Relaxed point defects in Cs2Cd3S4 (Ibam)

Each is one defect in a periodic cell, named by the atoms that it adds and removes. Nearby atoms may have rearranged, and its site needn't be the most stable one. Unless it was free, the lattice is the bulk crystal's, which may come from another functional.

One Cd vacancy (Cd23Cs16S32), relaxed in r2SCAN:
71
Lattice="12.5885 0 0 -6.2942 11.8605 0 -12.5885 0 14.4078" pbc="T T T"
Cs 4.886 10.381 0.029
Cs 1.465 1.522 0.074
Cs -1.543 4.559 0.099
S 1.445 4.684 1.902
S -4.594 10.092 2.008
S 4.403 1.571 2.143
S -1.299 7.62 2.128
S 7.83 4.121 2.234
S 4.936 7.402 2.16
S 1.944 10.385 2.23
S -0.824 1.506 2.932
Cd 2.902 3.401 3.357
Cd -3.422 11.825 3.429
Cd 6.294 2.422 3.602
Cd 6.294 5.743 3.602
Cd 0 5.848 3.602
Cd -3.153 8.421 3.584
Cd 3.152 8.421 3.62
Cd -6.295 9.158 3.602
Cd 0 9.391 3.602
Cd -2.903 3.401 3.848
Cd -9.167 11.825 3.775
S 0.823 1.506 4.272
S 4.758 4.121 4.97
S -4.936 7.402 5.045
S -1.945 10.385 4.974
S -4.403 1.571 5.062
S 1.298 7.62 5.076
S -7.995 10.092 5.197
S -1.446 4.684 5.302
Cs -1.465 1.522 7.13
Cs 1.542 4.559 7.105
Cs -4.557 4.551 7.232
Cs -7.961 7.241 7.216
Cs -1.663 7.493 7.215
Cs -10.988 10.433 7.226
Cs -4.887 10.381 7.176
Cs 4.959 1.374 7.27
S 1.768 1.617 9.259
S -7.626 4.323 9.304
S -11.229 7.549 9.332
S -4.935 7.538 9.338
S -8.07 10.285 9.333
S -1.796 10.296 9.341
S -4.477 1.621 9.354
S -1.374 4.335 9.365
Cd -9.45 3.392 10.745
Cd -3.106 0.03 10.827
Cd 3.105 0.03 10.785
Cd -6.295 2.56 10.806
Cd 0 2.565 10.806
Cd -12.589 5.947 10.806
Cd -6.295 5.928 10.806
Cd -9.439 8.516 10.8
Cd -3.15 8.516 10.812
Cd -12.589 9.326 10.806
Cd -6.295 9.308 10.806
Cd -3.139 3.392 10.867
S -11.215 4.335 12.247
S -8.112 1.621 12.258
S -4.963 4.323 12.308
S -13.949 7.549 12.28
S -7.654 7.538 12.274
S -10.794 10.296 12.271
S -4.519 10.285 12.279
S -1.769 1.617 12.353
Cs -4.959 1.374 14.342
Cs -8.032 4.551 14.38
Cs -4.628 7.241 14.396
Cs -10.926 7.493 14.397
Cs -14.19 10.433 14.386
